Relaxed structures from a DFT study of gaseous InMe(CF3); name: methyl(trifluoromethyl)indium

They can include metastable forms and fragments. An ion may have rearranged or come apart. Learned potentials proposed many of the starting structures.

The neutral form of InMe(CF3) (2 C, 3 F, 3 H and 1 In atoms, doublet), relaxed in ωB97X-D3(BJ):
9
pbc="F F F"
In -1.184 -0.267 -0.347
C -0.07 1.276 -1.4
H 0.828 0.818 -1.819
H -0.659 1.733 -2.192
H 0.225 2.035 -0.672
F 0.304 -0.343 2.295
C -0.009 -1.245 1.321
F -0.616 -2.278 1.949
F 1.181 -1.729 0.864

The cation of InMe(CF3) (2 C, 3 F, 3 H and 1 In atoms, charge +1, singlet), relaxed in ωB97X-D3(BJ):
9
pbc="F F F"
In -0.044 0.048 -0.049
C -1.201 1.274 -1.277
H -0.6 1.572 -2.137
H -1.506 2.152 -0.705
H -2.077 0.712 -1.604
F 0.717 -2.492 1.185
C 1.169 -1.239 1.242
F 1.103 -0.809 2.503
F 2.44 -1.217 0.841

The anion of InMe(CF3) (2 C, 3 F, 3 H and 1 In atoms, charge -1, singlet), relaxed in ωB97X-D3(BJ):
9
pbc="F F F"
In -1.593 -0.379 -0.527
C -0.068 1.139 -1.232
H 0.854 0.63 -1.54
H -0.433 1.739 -2.074
H 0.195 1.817 -0.409
F 0.345 -0.119 2.036
C -0.036 -1.11 1.137
F -0.44 -2.145 1.97
F 1.176 -1.571 0.639
